Relaxed crystal structures

Li10Ni7Co3O20 (C2/m), relaxed in r2SCAN+U:
{"group": "C2/m", "cell": {"a": 22.586, "b": 2.787, "c": 11.359, "beta": 112.37}, "sites": [["Li", "4i", 0.0027, 0, 0.2571], ["Li", "4i", 0.1976, 0, 0.146], ["Li", "4i", 0.1985, 0, 0.6489], ["Li", "4i", 0.3984, 0, 0.0456], ["Li", "4i", 0.4035, 0, 0.5587], ["Ni", "2a", 0, 0, 0], ["Ni", "4i", 0.1975, 0, 0.4003], ["Ni", "4i", 0.1997, 0, 0.8981], ["Ni", "4i", 0.4032, 0, 0.3006], ["Co", "2c", 0, 0, 0.5], ["Co", "4i", 0.4003, 0, 0.8014], ["O", "4i", 0.0923, 0, 0.5824], ["O", "4i", 0.099, 0, 0.3128], ["O", "4i", 0.0992, 0, 0.8138], ["O", "4i", 0.1004, 0, 0.0833], ["O", "4i", 0.3001, 0, 0.216], ["O", "4i", 0.2995, 0, 0.4836], ["O", "4i", 0.3001, 0, 0.9886], ["O", "4i", 0.3077, 0, 0.7178], ["O", "4i", 0.4919, 0, 0.8813], ["O", "4i", 0.4986, 0, 0.6135]]}

LiNiO2 (C2/m), relaxed in r2SCAN+U:
{"group": "C2/m", "cell": {"a": 7.987, "b": 8.167, "c": 5.67, "beta": 134.75}, "sites": [["Li", "2a", 0, 0, 0], ["Li", "2d", 0, 0.5, 0.5], ["Li", "4e", 0.25, 0.25, 0], ["Ni", "2b", 0, 0.5, 0], ["Ni", "2c", 0, 0, 0.5], ["Ni", "4f", 0.25, 0.25, 0.5], ["O", "4g", 0, 0.2685, 0], ["O", "4h", 0, 0.2309, 0.5], ["O", "4i", 0.2267, 0, 0.484], ["O", "4i", 0.2479, 0, 0.9692]]}

LiNiO2 (I41/amd), relaxed in r2SCAN+U:
{"group": "I4_1/amd", "origin": 2, "cell": {"a": 5.594, "c": 8.531}, "sites": [["Li", "8c", 0, 0, 0], ["Ni", "8d", 0, 0, 0.5], ["O", "16h", 0, 0.4779, 0.2513]]}

LiNi5CoO8 (Immm), relaxed in r2SCAN+U:
{"group": "Immm", "cell": {"a": 5.719, "b": 5.913, "c": 8.21}, "sites": [["Ni", "2a", 0, 0, 0], ["Co", "2b", 0, 0.5, 0.5], ["Li", "2d", 0.5, 0, 0.5], ["Ni", "8k", 0.25, 0.25, 0.25], ["O", "8n", 0.2422, 0.2142, 0], ["O", "4i", 0, 0, 0.2272], ["O", "4j", 0.5, 0, 0.2362]]}

LiNiO2 (P21/c), relaxed in r2SCAN+U:
{"group": "P2_1/c", "cell": {"a": 4.926, "b": 2.919, "c": 4.887, "beta": 107.5}, "sites": [["Ni", "2a", 0, 0, 0], ["Li", "2d", 0.5, 0, 0.5], ["O", "4e", 0.2242, 0.5506, 0.247]]}

LiNiO2 (I41/a), relaxed in r2SCAN+U:
{"group": "I4_1/a", "origin": 2, "cell": {"a": 5.821, "c": 7.909}, "sites": [["Li", "8c", 0, 0, 0], ["Ni", "8d", 0, 0, 0.5], ["O", "16f", 0.0258, 0.5144, 0.2612]]}

Li2NiCoO4 (C2/c), relaxed in r2SCAN+U:
{"group": "C2/c", "cell": {"a": 7.917, "b": 7.977, "c": 5.755, "beta": 134.28}, "sites": [["Ni", "4a", 0, 0, 0], ["Co", "4d", 0.25, 0.25, 0.5], ["Li", "4b", 0, 0.5, 0], ["Li", "4c", 0.25, 0.25, 0], ["O", "8f", 0.7609, 0.0096, 0.9948], ["O", "8f", 0.0098, 0.2403, 0.0339]]}

LiNiO2 (I41/a), relaxed in HSE06:
{"group": "I4_1/a", "origin": 2, "cell": {"a": 5.815, "c": 7.849}, "sites": [["Li", "8c", 0, 0, 0], ["Ni", "8d", 0, 0, 0.5], ["O", "16f", 0.0276, 0.5164, 0.2623]]}
